Relaxed surfaces of ThPbTe3 (Fddd)

Miller indices refer to the conventional cell with roughly a = 9.1 Å, b = 12.8 Å, c = 27.1 Å. A slab's termination, or an adsorbate's site, needn't be the most stable one. Unless it was free, the lattice is the bulk crystal's, which may come from another functional.

A (111) slab (8 Pb, 24 Te and 8 Th atoms), relaxed in r2SCAN:
40
Lattice="7.9531 0 0 -2.6401 14.2361 0 0 0 30.6639" pbc="T T F"
Te 3.573 5.263 7.803
Pb 4.52 2.83 9.114
Te 3.355 9.443 9.091
Te -0.695 11.742 9.684
Te 3.269 13.744 10.222
Th 4.293 6.722 10.293
Te 2.093 1.868 10.862
Pb 0.775 9.301 10.866
Th 4.65 11.15 11.338
Te 5.818 4.238 11.468
Th 0.669 13.379 11.939
Te 1.92 6.162 12.106
Pb 7.216 1.111 12.508
Te 5.814 8.456 12.469
Te 2.042 10.812 13.159
Th 3.292 3.526 13.252
Te -1.945 12.843 13.656
Te 4.573 0.87 14.281
Pb 3.346 7.826 14.38
Te 0.742 3.134 15.037
Te 4.505 5.191 15.627
Pb 1.902 0.498 16.284
Te 0.674 7.454 16.382
Te 4.553 9.717 17.008
Th 1.955 4.799 17.412
Te 0.565 11.748 17.505
Pb 5.984 7.213 18.156
Te 4.746 14.104 18.195
Te 3.327 2.163 18.558
Th 1.938 9.182 18.725
Te -0.571 4.087 19.196
Th -2.043 11.41 19.325
Te 3.154 6.456 19.802
Pb 1.833 13.26 19.797
Th 0.954 1.602 20.371
Te -0.662 8.816 20.441
Te 3.303 10.819 20.98
Pb 0.727 5.495 21.55
Te -0.748 13.118 21.573
Te 1.674 3.061 22.861

A (110) slab (12 Pb, 36 Te and 12 Th atoms), relaxed in r2SCAN:
60
Lattice="7.9531 0 0 0 27.4693 0 0 0 26.8941" pbc="T T F"
Te 3.561 5.94 7.744
Te 7.538 21.529 7.744
Te 7.233 12.699 7.835
Te 3.257 14.77 7.835
Te 3.322 10.293 7.873
Te 7.298 17.176 7.873
Pb 4.473 3.952 9.642
Pb 0.715 10.674 9.625
Th 4.612 12.56 9.564
Th 0.636 14.909 9.564
Pb 4.691 16.795 9.625
Pb 0.496 23.517 9.642
Th 4.27 8.037 9.764
Th 0.294 19.432 9.764
Te 5.802 10.258 11.365
Te 2.017 12.718 11.434
Te 5.993 14.752 11.434
Te 1.825 17.211 11.365
Te 5.798 5.898 11.545
Te 1.821 21.571 11.545
Te 5.903 1.07 11.685
Te 2.06 3.444 11.658
Te 1.914 7.951 11.687
Te 5.89 19.519 11.687
Te 6.037 24.025 11.658
Te 1.926 26.399 11.685
Th 3.292 1.119 13.447
Pb 7.268 3.216 13.447
Th 3.292 5.725 13.447
Pb 3.292 10.226 13.447
Pb 7.268 17.244 13.447
Th 7.268 21.744 13.447
Pb 3.292 24.254 13.447
Th 7.268 26.35 13.447
Te 0.681 1.07 15.21
Te 4.524 3.444 15.236
Te 4.67 7.951 15.207
Te 0.693 19.519 15.207
Te 0.547 24.025 15.236
Te 4.658 26.399 15.21
Te 0.786 5.898 15.349
Te 4.762 21.571 15.349
Te 0.782 10.258 15.529
Te 4.567 12.718 15.46
Te 0.591 14.752 15.46
Te 4.759 17.211 15.529
Th 2.313 8.037 17.13
Th 6.29 19.432 17.13
Pb 2.111 3.952 17.252
Pb 5.869 10.674 17.269
Th 1.972 12.56 17.33
Th 5.948 14.909 17.33
Pb 1.892 16.795 17.269
Pb 6.088 23.517 17.252
Te 3.262 10.293 19.021
Te 7.239 17.176 19.021
Te 3.022 5.94 19.15
Te 7.303 12.699 19.059
Te 3.327 14.77 19.059
Te 6.999 21.529 19.15

A (101) slab (12 Pb, 36 Te and 12 Th atoms), relaxed in r2SCAN:
60
Lattice="13.0007 0 0 0 14.4788 0 0 0 31.4183" pbc="T T F"
Te 8.425 6.032 7.887
Te 4.576 13.272 7.887
Te 5.046 2.969 9.219
Te 7.955 10.208 9.219
Pb 8.107 3.46 9.293
Pb 4.894 10.699 9.293
Th 5.271 0.09 10.445
Th 7.73 7.329 10.445
Te 4.703 7.218 10.64
Te 8.298 14.458 10.64
Th 4.818 4.346 11.986
Th 8.183 11.585 11.986
Te 1.675 4.447 12.136
Te 7.978 4.649 12.081
Te 11.326 11.687 12.136
Te 5.023 11.888 12.081
Te 4.847 1.499 13.273
Te 8.153 8.738 13.273
Pb 8.126 1.291 13.486
Pb 4.875 8.53 13.486
Pb 1.617 1.778 13.629
Pb 11.384 9.017 13.629
Te 11.371 1.431 13.671
Te 1.63 8.671 13.671
Te 4.781 5.746 14.855
Th 1.637 5.798 14.947
Te 8.219 12.986 14.855
Th 11.364 13.037 14.947
Te 11.446 5.687 15.028
Te 1.555 12.927 15.028
Te 1.555 2.991 16.39
Te 11.446 10.23 16.39
Th 11.364 2.88 16.471
Th 1.637 10.12 16.471
Te 8.219 2.932 16.563
Te 4.781 10.171 16.563
Te 11.371 0.007 17.747
Te 1.63 7.247 17.747
Pb 11.384 6.901 17.789
Pb 1.617 14.14 17.789
Pb 8.126 0.148 17.933
Pb 4.875 7.388 17.933
Te 8.153 7.18 18.145
Te 4.847 14.419 18.145
Te 5.023 4.029 19.337
Te 11.326 4.231 19.283
Te 7.978 11.269 19.337
Te 1.675 11.47 19.283
Th 8.183 4.333 19.432
Th 4.818 11.572 19.432
Te 8.298 1.46 20.778
Te 4.703 8.7 20.778
Th 5.271 1.349 20.974
Th 7.73 8.588 20.974
Pb 4.894 5.218 22.126
Pb 8.107 12.458 22.126
Te 7.955 5.709 22.2
Te 5.046 12.949 22.2
Te 4.576 2.646 23.531
Te 8.425 9.885 23.531

A (010) slab (8 Pb, 24 Te and 8 Th atoms), relaxed in r2SCAN:
40
Lattice="9.1644 0 0 -4.5822 13.7346 0 0 0 25.5585" pbc="T T F"
Te 1.242 7.9 7.669
Te 1.05 12.702 7.669
Te 1.337 3.332 7.92
Te 5.536 3.535 7.92
Te 5.615 7.831 7.993
Pb 3.342 9.994 7.98
Pb -1.051 10.608 7.98
Te -3.324 12.771 7.993
Th 3.575 1.117 8.19
Th 3.298 5.75 8.19
Pb 1.15 3.225 11.035
Pb 5.724 3.642 11.035
Th 5.776 8.029 11.11
Te -1.262 10.33 11.065
Te 3.553 10.272 11.065
Th -3.485 12.573 11.11
Te 3.405 1.054 11.222
Te 3.469 5.813 11.222
Te 8.054 1.059 11.288
Te -1.181 5.808 11.288
Te 1.114 7.922 14.337
Te 5.763 7.926 14.27
Te -3.472 12.676 14.27
Te 1.178 12.68 14.337
Th 8.067 1.162 14.449
Th -1.193 5.706 14.449
Te 5.844 3.404 14.493
Te 1.029 3.463 14.493
Pb -1.142 10.093 14.524
Pb 3.433 10.509 14.524
Th 1.284 7.984 17.368
Th 1.007 12.617 17.368
Te 7.906 0.963 17.566
Pb 5.633 3.127 17.579
Pb 1.24 3.741 17.579
Te -1.033 5.904 17.566
Te -0.954 10.2 17.638
Te 3.245 10.402 17.638
Te 3.533 1.033 17.89
Te 3.341 5.834 17.89
